Relaxed structures: Pnma YFeO3(100) on F-43m ZnS(110)

1 cell of YFeO3(100) on 2 of ZnS(110), with [001] along [001]; the film is strained by +2.2% and +0.4% in the plane and −1.0% along its normal. The learned potential PET-MAD placed the film on the substrate, for up to three pairs of terminations. DFT then relaxed up to 6 Å on each side of the interface, with the rest of the substrate held and the rest of the film rigid, and the same atoms of each slab alone.

The interface (16 Fe, 48 O, 20 S, 16 Y and 20 Zn atoms), relaxed in r2SCAN+rVV10:
120
Lattice="0 5.3705 0 -7.595 0 0 0 0 53.76" pbc="T T F"
S -3.799 4.121 6.872
S -0.002 4.121 6.872
Zn -5.699 3.067 7.437
Zn -1.902 3.067 7.437
Zn -7.593 5.366 8.812
Zn -3.796 5.366 8.812
S -5.695 1.343 8.913
S -1.898 1.343 8.913
Zn -5.695 2.696 10.82
Zn -1.898 2.696 10.82
S -7.594 4.047 10.77
S -3.796 4.047 10.77
Zn -3.798 0 12.69
Zn 0 0 12.69
S -5.696 1.343 12.69
S -1.899 1.343 12.69
Zn -5.696 2.685 14.589
Zn -1.899 2.685 14.589
S -3.798 4.028 14.589
S 0 4.028 14.589
Zn -3.798 0 16.488
Zn 0 0 16.488
S -5.696 1.343 16.488
S -1.899 1.343 16.488
Zn -5.696 2.685 18.387
Zn -1.899 2.685 18.387
S -3.798 4.028 18.387
S 0 4.028 18.387
Zn -7.587 0.006 20.279
Zn -3.796 0.006 20.279
S -5.691 1.348 20.289
S -1.894 1.339 20.268
Zn -1.89 2.701 22.147
Zn -5.688 2.7 22.179
S -7.58 4.028 22.172
S -3.795 4.027 22.172
Zn -3.698 0.091 23.953
Zn -0.073 0.092 23.955
S -5.684 1.391 24.1
S -1.887 1.468 24.053
O -3.603 4.897 25.866
O -0.162 4.899 25.868
Y -5.678 0.394 26.602
O -1.88 2.72 26.807
Fe -3.682 3.284 26.896
Fe -0.081 3.285 26.896
Y -1.884 0.531 26.987
O -5.68 3.603 27.008
O -7.182 1.567 27.828
O -4.172 1.568 27.826
O -0.353 4.249 28.544
O -3.409 4.251 28.54
Y -5.681 3.123 29.205
O -1.878 1.104 29.297
Fe -3.755 0.55 29.537
Fe -0.004 0.548 29.529
O -5.677 5.337 29.707
Y -1.884 3.287 29.902
O -7.155 2.149 30.636
O -4.21 2.155 30.632
O -0.383 4.835 31.221
O -3.344 4.855 31.211
Y -5.69 0.621 31.946
O -1.9 2.639 32.092
Fe -7.577 3.218 32.306
Fe -3.779 3.217 32.305
O -5.659 3.794 32.517
Y -1.869 0.443 32.662
O -7.177 1.597 33.388
O -4.212 1.578 33.397
O -3.38 4.284 33.987
O -0.416 4.263 33.976
Y -5.666 3.126 34.713
O -1.861 1.107 34.858
Fe -7.576 0.531 35.07
Fe -3.779 0.53 35.07
O -5.696 5.323 35.282
Y -1.893 3.307 35.428
O -4.18 2.149 36.152
O -7.141 2.169 36.165
O -3.344 4.855 36.742
O -0.383 4.835 36.752
Y -5.69 0.621 37.477
O -1.9 2.639 37.623
Fe -7.577 3.218 37.837
Fe -3.779 3.217 37.836
O -5.659 3.794 38.048
Y -1.869 0.443 38.193
O -7.177 1.597 38.919
O -4.212 1.578 38.928
O -3.38 4.284 39.518
O -0.416 4.263 39.507
Y -5.666 3.126 40.244
O -1.861 1.107 40.389
Fe -7.576 0.531 40.601
Fe -3.779 0.53 40.601
O -5.696 5.323 40.813
Y -1.893 3.307 40.959
O -4.18 2.149 41.683
O -7.141 2.169 41.696
O -3.356 4.821 42.232
O -0.417 4.824 42.233
Y -5.681 0.619 42.969
O -1.881 2.68 43.258
Fe -7.544 3.243 43.354
Fe -3.809 3.242 43.362
O -5.675 3.806 43.575
Y -1.88 0.4 43.71
O -7.191 1.575 44.315
O -4.173 1.58 44.318
O -3.39 4.344 45.024
O -0.371 4.343 45.021
Y -5.675 3.208 45.878
Fe -7.441 0.681 45.983
Fe -3.911 0.681 45.984
O -1.88 0.877 45.971
Y -1.878 3.051 46.257
O -5.677 5.358 46.333
O -7.429 2.315 46.929
O -3.922 2.315 46.93

The strained slab of Pnma YFeO3(100) alone (16 Fe, 48 O and 16 Y atoms), relaxed in r2SCAN+rVV10:
80
Lattice="0 5.3705 0 -7.595 0 0 0 0 34.56" pbc="T T F"
O -3.631 5.038 6.783
O -0.128 5.04 6.785
O -1.879 2.69 7.339
Y -5.675 0.379 7.474
Fe -3.644 3.373 7.686
Fe -0.115 3.375 7.685
O -5.678 3.577 7.744
Y -1.882 0.553 7.845
O -7.169 1.641 8.696
O -4.182 1.642 8.694
O -3.365 4.257 9.368
O -0.393 4.256 9.369
Y -5.678 3.084 9.993
O -1.877 1.144 10.128
Fe -3.754 0.565 10.362
Fe -0.002 0.564 10.353
O -5.675 5.325 10.482
Y -1.881 3.309 10.762
O -7.139 2.144 11.48
O -4.224 2.149 11.477
O -0.38 4.842 12.049
O -3.342 4.862 12.039
Y -5.688 0.628 12.773
O -1.897 2.646 12.919
Fe -7.574 3.224 13.133
Fe -3.777 3.223 13.132
O -5.656 3.8 13.344
Y -1.866 0.45 13.489
O -7.174 1.604 14.215
O -4.209 1.585 14.224
O -3.377 4.29 14.814
O -0.414 4.269 14.803
Y -5.663 3.132 15.54
O -1.859 1.114 15.685
Fe -7.574 0.537 15.897
Fe -3.777 0.537 15.897
O -5.694 5.33 16.109
Y -1.891 3.313 16.255
O -7.138 2.176 16.992
O -4.178 2.155 16.979
O -0.38 4.842 17.579
O -3.342 4.862 17.57
Y -5.688 0.628 18.304
O -1.897 2.646 18.45
Fe -7.574 3.224 18.664
Fe -3.777 3.223 18.663
O -5.656 3.8 18.875
Y -1.866 0.45 19.02
O -7.174 1.604 19.746
O -4.209 1.585 19.755
O -3.377 4.29 20.345
O -0.414 4.269 20.334
Y -5.663 3.132 21.071
O -1.859 1.114 21.216
Fe -7.574 0.537 21.428
Fe -3.777 0.537 21.428
O -5.694 5.33 21.64
Y -1.891 3.313 21.786
O -7.138 2.176 22.523
O -4.178 2.155 22.51
O -3.354 4.828 23.059
O -0.414 4.831 23.06
Y -5.678 0.626 23.796
O -1.879 2.687 24.085
Fe -3.807 3.249 24.189
Fe -7.542 3.25 24.181
O -5.673 3.812 24.402
Y -1.877 0.407 24.537
O -7.188 1.581 25.142
O -4.171 1.586 25.145
O -0.369 4.35 25.848
O -3.388 4.351 25.851
Y -5.672 3.214 26.705
Fe -7.439 0.688 26.81
Fe -3.908 0.687 26.811
O -1.878 0.884 26.798
Y -1.876 3.057 27.084
O -5.674 5.364 27.159
O -7.427 2.322 27.756
O -3.919 2.322 27.757
